Relaxed structures: P-3m1 Ag2F(10-10) on Fddd SrN6(001)

2 cells of Ag2F(10-10) on 1 of SrN6(001), with [1-210] along [100]; the film is strained by +2.8% and +1.2% in the plane and −2.1% along its normal. The learned potential PET-MAD placed the film on the substrate, for up to three pairs of terminations. DFT then relaxed up to 6 Å on each side of the interface, with the rest of the substrate held and the rest of the film rigid, and the same atoms of each slab alone.

The interface (20 Ag, 10 F, 42 N and 7 Sr atoms), relaxed in r2SCAN+rVV10:
79
Lattice="6.1049 0 0 -3.0525 5.7837 0 0 0 46.08" pbc="T T F"
N 4.201 0.14 6.599
N -1.166 5.602 6.593
N -0.009 5.762 6.598
Sr 6.099 0.007 8.209
N -0.603 2.186 9.539
N -1.528 2.9 9.521
N 3.651 3.614 9.534
N 2.157 0.76 9.632
N 0.892 5.034 9.644
N 3.05 0.005 9.65
Sr 1.524 2.894 11.087
N 0 0 12.53
N 0.889 0.771 12.546
N 3.69 2.12 12.511
N -1.526 2.892 12.528
N -0.638 3.663 12.511
N 2.164 5.012 12.546
Sr 3.053 0 13.98
N 0 0 15.431
N 5.216 0.771 15.414
N 2.415 2.12 15.449
N 1.526 2.892 15.432
N 0.638 3.663 15.449
N -2.164 5.012 15.414
Sr -1.526 2.892 16.883
N 3.053 0 18.335
N 0.638 2.12 18.317
N 1.526 2.892 18.334
N 2.415 3.663 18.317
N 3.941 0.771 18.352
N -0.889 5.012 18.352
Sr 0 0 19.786
N 3.053 0 21.237
N 2.164 0.771 21.22
N -1.526 2.892 21.238
N 0.889 5.012 21.22
N -0.638 2.12 21.255
N 3.69 3.663 21.255
Sr 1.547 2.924 22.7
N -0.623 3.695 24.047
N 2.124 5.217 23.954
N -0.014 0.146 24.094
N -1.523 2.962 24.189
N 0.9 0.869 24.25
N 3.668 2.239 24.315
Sr -0.045 5.775 25.624
N -2.036 4.34 26.648
N 2.901 4.261 26.61
N 1.731 4.13 26.662
F 2.941 0.961 27.81
F -0.182 0.834 28.277
Ag 1.287 2.666 28.443
Ag 4.503 2.697 28.447
Ag -1.64 5.28 29.474
Ag 1.323 5.283 29.504
Ag -0.155 3.274 30.722
Ag 2.896 3.276 30.666
F 1.379 1.392 31.084
F 4.423 1.419 31.146
Ag 2.898 5.634 32.147
Ag -0.159 5.637 32.163
Ag -1.691 3.481 33.084
Ag 1.379 3.485 33.081
F -0.159 1.744 33.834
F 2.894 1.744 33.834
Ag -1.686 5.775 34.676
Ag 1.367 5.775 34.676
Ag -0.157 3.565 35.545
Ag 2.895 3.565 35.545
F 1.374 2.028 36.573
F 4.426 2.028 36.573
Ag 2.888 0.153 37.05
Ag 5.941 0.153 37.05
Ag -1.693 3.973 38.303
Ag 1.36 3.973 38.303
Ag 1.362 0.784 39.281
Ag 4.414 0.784 39.281
F -0.162 2.547 39.425
F 2.891 2.547 39.425

The slab of Fddd SrN6(001) alone (42 N and 7 Sr atoms), relaxed in r2SCAN+rVV10:
49
Lattice="6.1049 0 0 -3.0525 5.7837 0 0 0 33.6" pbc="T T F"
N 4.201 0.14 6.515
N -1.166 5.602 6.508
N -0.009 5.762 6.513
Sr 6.099 0.007 8.124
N -1.528 2.9 9.436
N 3.651 3.614 9.45
N 2.157 0.76 9.548
N -0.603 2.186 9.455
N 3.05 0.005 9.566
N 0.892 5.034 9.559
Sr 1.524 2.894 11.003
N 0 0 12.445
N 3.69 2.12 12.427
N -1.526 2.892 12.444
N -0.638 3.663 12.427
N 0.889 0.771 12.462
N 2.164 5.012 12.462
Sr 3.053 0 13.896
N 0 0 15.347
N 5.216 0.771 15.33
N 1.526 2.892 15.348
N -2.164 5.012 15.33
N 2.415 2.12 15.365
N 0.638 3.663 15.365
Sr -1.526 2.892 16.799
N 0.638 2.12 18.233
N 1.526 2.892 18.25
N 2.415 3.663 18.233
N 3.053 0 18.251
N 3.941 0.771 18.268
N -0.889 5.012 18.268
Sr 0 0 19.702
N 2.164 0.771 21.136
N 0.889 5.012 21.136
N 3.053 0 21.152
N -0.638 2.12 21.171
N -1.526 2.892 21.154
N 3.69 3.663 21.171
Sr 1.526 2.892 22.614
N 0.001 0.001 24.019
N 0.887 0.768 24.029
N 2.168 5.018 24.023
N 3.658 2.171 24.131
N -1.526 2.893 24.144
N -0.605 3.616 24.128
Sr 3.054 0 25.502
N 4.961 0.231 27.056
N -1.903 5.55 27.059
N -3.049 5.782 27.052

The strained slab of P-3m1 Ag2F(10-10) alone (20 Ag and 10 F atoms), relaxed in r2SCAN+rVV10:
30
Lattice="6.1049 0 0 -3.0525 5.7837 0 0 0 25.6" pbc="T T F"
F -0.141 0.892 7.236
F 2.911 0.892 7.236
Ag 1.385 2.653 7.41
Ag 4.438 2.653 7.41
Ag -1.668 5.248 8.359
Ag 1.384 5.248 8.359
Ag -0.141 3.3 9.632
Ag 2.911 3.3 9.632
F 1.385 1.429 10.077
F 4.438 1.429 10.077
Ag -0.141 5.673 11.08
Ag 2.912 5.673 11.08
Ag -1.666 3.525 12.016
Ag 1.387 3.525 12.016
F -0.138 1.797 12.779
F 2.914 1.797 12.779
Ag 1.387 0.044 13.621
Ag 4.439 0.044 13.621
Ag -0.137 3.618 14.489
Ag 2.916 3.618 14.489
F 1.395 2.081 15.518
F 4.447 2.081 15.518
Ag 2.909 0.207 15.994
Ag 5.961 0.207 15.994
Ag -1.672 4.026 17.247
Ag 1.38 4.026 17.247
Ag 1.382 0.838 18.225
Ag 4.434 0.838 18.225
F -0.141 2.601 18.369
F 2.911 2.601 18.369

The interface (20 Ag, 10 F, 42 N and 7 Sr atoms), relaxed in r2SCAN+rVV10:
79
Lattice="6.1049 0 0 -3.0525 5.7837 0 0 0 46.08" pbc="T T F"
N 0.957 1.886 6.744
N 1.51 2.918 6.734
N 2.063 3.95 6.708
Sr -0.007 0.013 8.162
N 2.15 0.743 9.57
N -0.646 2.128 9.612
N 4.575 2.893 9.58
N 3.69 3.658 9.582
N 0.901 5.036 9.57
N -0.001 5.781 9.589
Sr 1.526 2.892 11.055
N 0 0 12.507
N 0.889 0.771 12.524
N 3.69 2.12 12.489
N -1.526 2.892 12.506
N -0.638 3.663 12.489
N 2.164 5.012 12.524
Sr 3.053 0 13.958
N 0 0 15.409
N 5.216 0.771 15.392
N 2.415 2.12 15.427
N 1.526 2.892 15.41
N 0.638 3.663 15.427
N -2.164 5.012 15.392
Sr -1.526 2.892 16.861
N 3.053 0 18.313
N 3.941 0.771 18.33
N 0.638 2.12 18.295
N 1.526 2.892 18.312
N 2.415 3.663 18.295
N -0.889 5.012 18.33
Sr 0 0 19.764
N 3.053 0 21.215
N 2.164 0.771 21.198
N -0.638 2.12 21.233
N -1.526 2.892 21.216
N 3.69 3.663 21.233
N 0.889 5.012 21.198
Sr 1.523 2.884 22.698
N 3.795 1.992 23.936
N 4.582 2.858 24.004
N -0.732 3.725 24.021
N 0.822 0.809 24.319
N 2.178 4.975 24.26
N 3.027 5.782 24.281
Sr 3.021 0 25.643
N 2.678 2.641 26.421
N 1.571 3.019 26.52
N 0.457 3.371 26.68
F 4.596 0.138 27.611
F 1.706 0.092 27.814
Ag 0.062 1.724 28.44
Ag 3.367 1.99 28.488
Ag 0.204 4.481 29.181
Ag 3.251 4.611 29.345
Ag 1.709 2.62 30.593
Ag -1.294 2.66 30.677
F 3.249 0.69 30.866
F 0.221 0.71 31
Ag 1.703 5.004 32.022
Ag -1.298 5.026 32.068
Ag 0.213 2.871 33.009
Ag 3.248 2.889 32.99
F 1.729 1.139 33.735
F 4.782 1.139 33.735
Ag 0.202 5.171 34.578
Ag 3.254 5.171 34.578
Ag -1.322 2.961 35.446
Ag 1.73 2.961 35.446
F 0.209 1.423 36.474
F 3.262 1.423 36.474
Ag -1.329 5.333 36.951
Ag 1.724 5.333 36.951
Ag 0.195 3.368 38.204
Ag 3.247 3.368 38.204
Ag 0.197 0.18 39.182
Ag 3.249 0.18 39.182
F 1.726 1.943 39.326
F 4.778 1.943 39.326

The slab of Fddd SrN6(001) alone (42 N and 7 Sr atoms), relaxed in r2SCAN+rVV10:
49
Lattice="6.1049 0 0 -3.0525 5.7837 0 0 0 33.6" pbc="T T F"
N 0.957 1.886 6.688
N 1.51 2.918 6.678
N 2.063 3.95 6.652
Sr -0.007 0.013 8.106
N 2.15 0.743 9.514
N 4.575 2.893 9.524
N 3.69 3.658 9.526
N 0.901 5.036 9.514
N -0.001 5.781 9.533
N -0.646 2.128 9.556
Sr 1.526 2.892 10.999
N 3.69 2.12 12.433
N -0.638 3.663 12.433
N 0 0 12.451
N 0.889 0.771 12.468
N -1.526 2.892 12.45
N 2.164 5.012 12.468
Sr 3.053 0 13.902
N 5.216 0.771 15.336
N -2.164 5.012 15.336
N 0 0 15.353
N 2.415 2.12 15.371
N 1.526 2.892 15.354
N 0.638 3.663 15.371
Sr -1.526 2.892 16.805
N 0.638 2.12 18.239
N 2.415 3.663 18.239
N 3.053 0 18.257
N 3.941 0.771 18.274
N 1.526 2.892 18.256
N -0.889 5.012 18.274
Sr 0 0 19.708
N 2.164 0.771 21.142
N 0.889 5.012 21.142
N 3.053 0 21.159
N -0.638 2.12 21.177
N -1.526 2.892 21.16
N 3.69 3.663 21.177
Sr 1.526 2.89 22.636
N 0.903 0.746 24.071
N 3.711 2.102 24.056
N 4.579 2.888 24.069
N -0.658 3.674 24.054
N 2.155 5.03 24.071
N -3.05 5.78 24.059
Sr 0.003 5.777 25.528
N 2.087 1.853 26.902
N 1.531 2.884 26.891
N 0.977 3.914 26.896
